Relaxed structures from a DFT study of the reaction H* + H* → H2(g) (recombinative desorption) at the two atoms of one dimer (Si-H and Sn-H) on otherwise clean Si(001)-2×1

They can include metastable forms and reference structures, such as a clean host or a free molecule. Learned potentials proposed many of the starting structures, and made any amorphous part.

A slab (H34Si111Sn), relaxed in r2SCAN+rVV10 with the first 64 atoms held:
146
Lattice="15.3748 0 0 0 15.3748 0 0 0 22.5" pbc="T T F"
H 1.922 0.789 6
H 5.766 0.789 6
H 9.609 0.789 6
H 13.453 0.789 6
H 1.922 3.055 6
H 5.766 3.055 6
H 9.609 3.055 6
H 13.453 3.055 6
H 1.922 4.633 6
H 5.766 4.633 6
H 9.609 4.633 6
H 13.453 4.633 6
H 1.922 6.899 6
H 5.766 6.899 6
H 9.609 6.899 6
H 13.453 6.899 6
H 1.922 8.476 6
H 5.766 8.476 6
H 9.609 8.476 6
H 13.453 8.476 6
H 1.922 10.742 6
H 5.766 10.742 6
H 9.609 10.742 6
H 13.453 10.742 6
H 1.922 12.32 6
H 5.766 12.32 6
H 9.609 12.32 6
H 13.453 12.32 6
H 1.922 14.586 6
H 5.766 14.586 6
H 9.609 14.586 6
H 13.453 14.586 6
Si 1.922 1.922 6.968
Si 5.766 1.922 6.968
Si 9.609 1.922 6.968
Si 13.453 1.922 6.968
Si 1.922 5.766 6.968
Si 5.766 5.766 6.968
Si 9.609 5.766 6.968
Si 13.453 5.766 6.968
Si 1.922 9.609 6.968
Si 5.766 9.609 6.968
Si 9.609 9.609 6.968
Si 13.453 9.609 6.968
Si 1.922 13.453 6.968
Si 5.766 13.453 6.968
Si 9.609 13.453 6.968
Si 13.453 13.453 6.968
Si 0 1.922 8.327
Si 3.844 1.922 8.327
Si 7.687 1.922 8.327
Si 11.531 1.922 8.327
Si 0 5.766 8.327
Si 3.844 5.766 8.327
Si 7.687 5.766 8.327
Si 11.531 5.766 8.327
Si 0 9.609 8.327
Si 3.844 9.609 8.327
Si 7.687 9.609 8.327
Si 11.531 9.609 8.327
Si 0 13.453 8.327
Si 3.844 13.453 8.327
Si 7.687 13.453 8.327
Si 11.531 13.453 8.327
Si 3.91 0 9.681
Si 7.675 0 9.687
Si 11.599 0 9.681
Si 15.361 0 9.686
Si 3.862 3.842 9.683
Si 7.632 3.844 9.689
Si 11.54 3.843 9.69
Si 15.317 3.839 9.675
Si 3.906 7.687 9.68
Si 7.663 7.687 9.682
Si 11.586 7.687 9.682
Si 15.356 7.688 9.686
Si 3.862 11.533 9.683
Si 7.632 11.531 9.689
Si 11.54 11.531 9.69
Si 15.316 11.535 9.675
Si 1.957 0 10.94
Si 9.648 0 10.94
Si 1.892 3.842 10.937
Si 1.952 7.688 10.939
Si 9.629 7.687 10.938
Si 1.892 11.533 10.937
Si 9.58 3.857 10.971
Si 9.58 11.517 10.97
Si 5.795 0 11.141
Si 13.485 0 11.142
Si 5.737 3.84 11.137
Si 13.431 3.829 11.125
Si 5.787 7.687 11.142
Si 13.472 7.688 11.138
Si 5.737 11.534 11.137
Si 13.431 11.546 11.125
Si 1.922 1.922 12.267
Si 9.611 1.917 12.281
Si 1.922 5.764 12.263
Si 9.577 5.79 12.285
Si 1.922 9.611 12.264
Si 9.576 9.584 12.285
Si 1.921 13.453 12.266
Si 9.61 13.457 12.28
Si 5.763 1.919 12.549
Si 13.477 5.746 12.522
Si 5.766 5.756 12.543
Si 5.765 9.619 12.542
Si 13.477 9.629 12.522
Si 5.763 13.456 12.549
Si 13.452 1.919 12.554
Si 13.452 13.457 12.554
Si 11.448 5.719 13.745
Si 11.447 9.656 13.745
Si 3.736 1.815 13.804
Si 11.432 1.771 13.824
Si 0.107 2.029 13.804
Si 7.786 2.015 13.812
Si 0.111 5.65 13.8
Si 7.784 5.707 13.801
Si 3.739 5.87 13.793
Si 3.739 9.505 13.794
Si 0.11 9.724 13.801
Si 7.784 9.668 13.802
Si 0.107 13.345 13.804
Si 7.786 13.358 13.812
Si 3.736 13.561 13.803
Si 11.431 13.605 13.823
Si 0.99 0 14.536
Si 2.853 3.845 14.537
Si 10.492 3.758 14.518
Si 0.986 7.687 14.526
Si 2.853 11.531 14.536
Si 10.49 11.618 14.516
Si 8.684 0 14.556
Si 8.136 7.687 15.028
Si 8.283 3.855 15.234
Si 3.209 7.688 15.248
Si 8.283 11.52 15.235
Si 3.213 0 15.262
Si 10.912 0 15.309
Si 0.628 3.841 15.267
Sn 10.742 7.688 15.265
Si 0.628 11.533 15.267
H 7.49 7.687 16.372
H 11.46 7.689 16.821

A slab (H34Si111Sn), relaxed in r2SCAN+rVV10 with the first 64 atoms held:
146
Lattice="15.3748 0 0 0 15.3748 0 0 0 22.5" pbc="T T F"
H 1.922 0.789 6
H 5.766 0.789 6
H 9.609 0.789 6
H 13.453 0.789 6
H 1.922 3.055 6
H 5.766 3.055 6
H 9.609 3.055 6
H 13.453 3.055 6
H 1.922 4.633 6
H 5.766 4.633 6
H 9.609 4.633 6
H 13.453 4.633 6
H 1.922 6.899 6
H 5.766 6.899 6
H 9.609 6.899 6
H 13.453 6.899 6
H 1.922 8.476 6
H 5.766 8.476 6
H 9.609 8.476 6
H 13.453 8.476 6
H 1.922 10.742 6
H 5.766 10.742 6
H 9.609 10.742 6
H 13.453 10.742 6
H 1.922 12.32 6
H 5.766 12.32 6
H 9.609 12.32 6
H 13.453 12.32 6
H 1.922 14.586 6
H 5.766 14.586 6
H 9.609 14.586 6
H 13.453 14.586 6
Si 1.922 1.922 6.968
Si 5.766 1.922 6.968
Si 9.609 1.922 6.968
Si 13.453 1.922 6.968
Si 1.922 5.766 6.968
Si 5.766 5.766 6.968
Si 9.609 5.766 6.968
Si 13.453 5.766 6.968
Si 1.922 9.609 6.968
Si 5.766 9.609 6.968
Si 9.609 9.609 6.968
Si 13.453 9.609 6.968
Si 1.922 13.453 6.968
Si 5.766 13.453 6.968
Si 9.609 13.453 6.968
Si 13.453 13.453 6.968
Si 0 1.922 8.327
Si 3.844 1.922 8.327
Si 7.687 1.922 8.327
Si 11.531 1.922 8.327
Si 0 5.766 8.327
Si 3.844 5.766 8.327
Si 7.687 5.766 8.327
Si 11.531 5.766 8.327
Si 0 9.609 8.327
Si 3.844 9.609 8.327
Si 7.687 9.609 8.327
Si 11.531 9.609 8.327
Si 0 13.453 8.327
Si 3.844 13.453 8.327
Si 7.687 13.453 8.327
Si 11.531 13.453 8.327
Si 3.859 0 9.686
Si 7.618 0 9.678
Si 11.544 0 9.685
Si 15.312 0 9.679
Si 3.903 3.841 9.677
Si 7.673 3.843 9.686
Si 11.584 3.845 9.69
Si 15.359 3.841 9.681
Si 3.864 7.687 9.685
Si 7.639 7.687 9.687
Si 11.558 7.687 9.682
Si 15.309 7.687 9.686
Si 3.903 11.534 9.677
Si 7.673 11.532 9.686
Si 11.584 11.529 9.69
Si 15.359 11.533 9.681
Si 1.889 0 10.94
Si 9.569 0 10.936
Si 1.952 3.843 10.937
Si 1.893 7.687 10.939
Si 9.6 7.687 10.947
Si 1.952 11.532 10.937
Si 9.629 3.857 10.964
Si 9.629 11.518 10.965
Si 5.736 0 11.143
Si 13.427 0 11.135
Si 5.788 3.832 11.128
Si 13.484 3.84 11.133
Si 5.746 7.687 11.137
Si 5.788 11.542 11.128
Si 13.484 11.535 11.133
Si 13.425 7.687 11.153
Si 1.921 1.923 12.266
Si 9.603 1.918 12.27
Si 1.926 5.764 12.264
Si 9.65 5.782 12.29
Si 1.925 9.611 12.264
Si 9.65 9.593 12.289
Si 1.922 13.452 12.266
Si 9.603 13.457 12.271
Si 13.458 1.917 12.543
Si 13.458 5.748 12.548
Si 5.755 5.751 12.528
Si 5.754 9.623 12.528
Si 13.458 9.627 12.548
Si 13.458 13.457 12.542
Si 5.765 1.921 12.552
Si 5.765 13.454 12.552
Si 0.107 1.814 13.803
Si 7.789 1.799 13.815
Si 3.736 2.029 13.802
Si 11.429 1.994 13.792
Si 11.442 5.61 13.799
Si 3.739 5.653 13.799
Si 7.784 5.798 13.766
Si 0.11 5.867 13.796
Si 0.11 9.506 13.796
Si 7.783 9.576 13.766
Si 3.739 9.723 13.799
Si 11.442 9.764 13.798
Si 3.737 13.347 13.803
Si 11.43 13.381 13.792
Si 0.107 13.559 13.803
Si 7.789 13.575 13.815
Si 2.849 0 14.535
Si 10.527 0 14.53
Si 0.996 3.842 14.536
Si 8.727 3.799 14.536
Si 2.861 7.688 14.529
Si 0.996 11.531 14.537
Si 8.725 11.574 14.535
Si 8.301 7.687 15.071
Si 10.941 3.796 15.24
Si 0.636 7.686 15.249
Sn 10.923 7.687 15.219
Si 10.94 11.578 15.238
Si 0.626 -0.001 15.262
Si 8.305 0 15.288
Si 3.22 3.842 15.264
Si 3.221 11.534 15.265
H 7.572 7.686 16.372
H 11.487 7.688 16.839

A slab (H34Si111Sn), relaxed in r2SCAN+rVV10 with the first 64 atoms held:
146
Lattice="15.3748 0 0 0 15.3748 0 0 0 25" pbc="T T F"
H 1.922 0.789 6
H 5.766 0.789 6
H 9.609 0.789 6
H 13.453 0.789 6
H 1.922 3.055 6
H 5.766 3.055 6
H 9.609 3.055 6
H 13.453 3.055 6
H 1.922 4.633 6
H 5.766 4.633 6
H 9.609 4.633 6
H 13.453 4.633 6
H 1.922 6.899 6
H 5.766 6.899 6
H 9.609 6.899 6
H 13.453 6.899 6
H 1.922 8.476 6
H 5.766 8.476 6
H 9.609 8.476 6
H 13.453 8.476 6
H 1.922 10.742 6
H 5.766 10.742 6
H 9.609 10.742 6
H 13.453 10.742 6
H 1.922 12.32 6
H 5.766 12.32 6
H 9.609 12.32 6
H 13.453 12.32 6
H 1.922 14.586 6
H 5.766 14.586 6
H 9.609 14.586 6
H 13.453 14.586 6
Si 1.922 1.922 6.968
Si 5.766 1.922 6.968
Si 9.609 1.922 6.968
Si 13.453 1.922 6.968
Si 1.922 5.766 6.968
Si 5.766 5.766 6.968
Si 9.609 5.766 6.968
Si 13.453 5.766 6.968
Si 1.922 9.609 6.968
Si 5.766 9.609 6.968
Si 9.609 9.609 6.968
Si 13.453 9.609 6.968
Si 1.922 13.453 6.968
Si 5.766 13.453 6.968
Si 9.609 13.453 6.968
Si 13.453 13.453 6.968
Si 0 1.922 8.327
Si 3.844 1.922 8.327
Si 7.687 1.922 8.327
Si 11.531 1.922 8.327
Si 0 5.766 8.327
Si 3.844 5.766 8.327
Si 7.687 5.766 8.327
Si 11.531 5.766 8.327
Si 0 9.609 8.327
Si 3.844 9.609 8.327
Si 7.687 9.609 8.327
Si 11.531 9.609 8.327
Si 0 13.453 8.327
Si 3.844 13.453 8.327
Si 7.687 13.453 8.327
Si 11.531 13.453 8.327
Si 3.91 0 9.681
Si 7.675 0 9.686
Si 11.599 0 9.681
Si 15.361 0 9.686
Si 3.862 3.841 9.682
Si 7.632 3.844 9.689
Si 11.54 3.843 9.69
Si 15.316 3.839 9.675
Si 3.906 7.687 9.681
Si 7.663 7.687 9.682
Si 11.585 7.687 9.682
Si 15.355 7.687 9.686
Si 3.861 11.533 9.683
Si 7.632 11.531 9.689
Si 11.54 11.531 9.69
Si 15.316 11.535 9.675
Si 1.957 0.001 10.94
Si 9.648 0 10.94
Si 1.892 3.842 10.936
Si 1.951 7.687 10.939
Si 9.629 7.687 10.938
Si 1.892 11.533 10.938
Si 9.58 3.857 10.971
Si 9.58 11.517 10.97
Si 5.795 0 11.141
Si 13.485 0 11.142
Si 5.737 3.84 11.137
Si 13.431 3.829 11.125
Si 5.787 7.688 11.143
Si 13.472 7.687 11.139
Si 5.737 11.535 11.137
Si 13.431 11.546 11.125
Si 1.922 1.923 12.267
Si 9.612 1.916 12.281
Si 1.921 5.763 12.263
Si 9.576 5.79 12.286
Si 1.923 9.611 12.264
Si 9.577 9.584 12.286
Si 1.923 13.453 12.266
Si 9.612 13.457 12.28
Si 5.763 1.919 12.548
Si 13.477 5.745 12.523
Si 5.765 5.756 12.543
Si 5.766 9.619 12.543
Si 13.477 9.629 12.522
Si 5.764 13.456 12.549
Si 13.453 1.919 12.554
Si 13.452 13.456 12.554
Si 11.447 5.719 13.746
Si 11.447 9.656 13.746
Si 3.737 1.816 13.804
Si 11.433 1.771 13.825
Si 0.108 2.03 13.804
Si 7.786 2.016 13.811
Si 0.111 5.647 13.801
Si 7.784 5.707 13.801
Si 3.738 5.871 13.793
Si 3.739 9.505 13.794
Si 0.111 9.723 13.8
Si 7.784 9.669 13.802
Si 0.108 13.346 13.802
Si 7.787 13.358 13.811
Si 3.736 13.561 13.803
Si 11.432 13.604 13.824
Si 0.993 0 14.534
Si 2.85 3.845 14.534
Si 10.492 3.757 14.519
Si 0.986 7.685 14.526
Si 2.855 11.531 14.537
Si 10.491 11.618 14.518
Si 8.686 0 14.555
Si 8.136 7.688 15.028
Si 8.282 3.854 15.232
Si 3.21 7.687 15.249
Si 8.284 11.52 15.236
Si 3.214 0.001 15.263
Si 10.913 0 15.312
Si 0.627 3.84 15.272
Sn 10.742 7.688 15.265
Si 0.63 11.534 15.262
H 7.49 7.687 16.372
H 11.46 7.688 16.822
